Relaxed structures: Fddd TiSi2(001) on P63/mmc Nb4AlC3(0001)

3 cells of TiSi2(001) on 7 of Nb4AlC3(0001), with [310] along [5-4-10]; the film is strained by +0.8% and +0.2% in the plane and +0.1% along its normal. The learned potential PET-MAD placed the film on the substrate, for up to three pairs of terminations. DFT then relaxed up to 6 Å on each side of the interface, with the rest of the substrate held and the rest of the film rigid, and the same atoms of each slab alone.

The strained slab of Fddd TiSi2(001) alone (36 Si and 18 Ti atoms), relaxed in r2SCAN+rVV10:
54
Lattice="-1.5676 8.1457 0 -6.2706 -5.4305 0 0 0 24" pbc="T T F"
Si -5.419 -1.902 6.72
Si -3.062 0.099 6.721
Ti -5.808 0.91 6.715
Ti -1.105 1.815 6.715
Si -3.851 2.624 6.72
Si -6.197 3.72 6.721
Si -1.494 4.625 6.721
Ti -4.241 5.435 6.715
Si -2.283 7.149 6.72
Si -6.307 -2.729 8.843
Ti -4.241 -0.902 8.769
Si -6.878 0.021 8.842
Si -2.175 0.926 8.842
Si -4.739 1.797 8.843
Ti -7.376 2.719 8.769
Ti -2.673 3.624 8.769
Si -5.31 4.546 8.842
Si -3.172 6.322 8.843
Si -6.106 -4.073 10.939
Si -3.944 -2.255 10.939
Ti -6.593 -1.354 10.95
Ti -1.89 -0.449 10.95
Si -4.538 0.452 10.939
Si -7.079 1.365 10.939
Si -2.376 2.27 10.939
Ti -5.025 3.171 10.95
Si -2.971 4.977 10.939
Ti -5.024 -3.165 13.046
Si -2.973 -1.352 13.048
Si -5.511 -0.45 13.048
Si -0.808 0.455 13.048
Ti -3.456 1.36 13.046
Si -6.108 2.268 13.048
Si -1.405 3.173 13.048
Si -3.944 4.075 13.048
Ti -1.889 5.885 13.046
Si -5.304 -1.786 15.149
Si -3.179 -0.018 15.147
Si -3.737 2.739 15.149
Si -6.314 3.602 15.147
Si -1.611 4.507 15.147
Si -2.169 7.265 15.149
Ti -5.809 0.908 15.182
Ti -1.106 1.813 15.182
Ti -4.241 5.434 15.182
Si -6.228 -2.643 17.253
Ti -4.239 -0.9 17.269
Si -6.951 -0.071 17.25
Si -2.248 0.835 17.25
Si -4.66 1.883 17.253
Ti -7.374 2.72 17.269
Ti -2.671 3.626 17.269
Si -5.383 4.455 17.25
Si -3.093 6.408 17.253
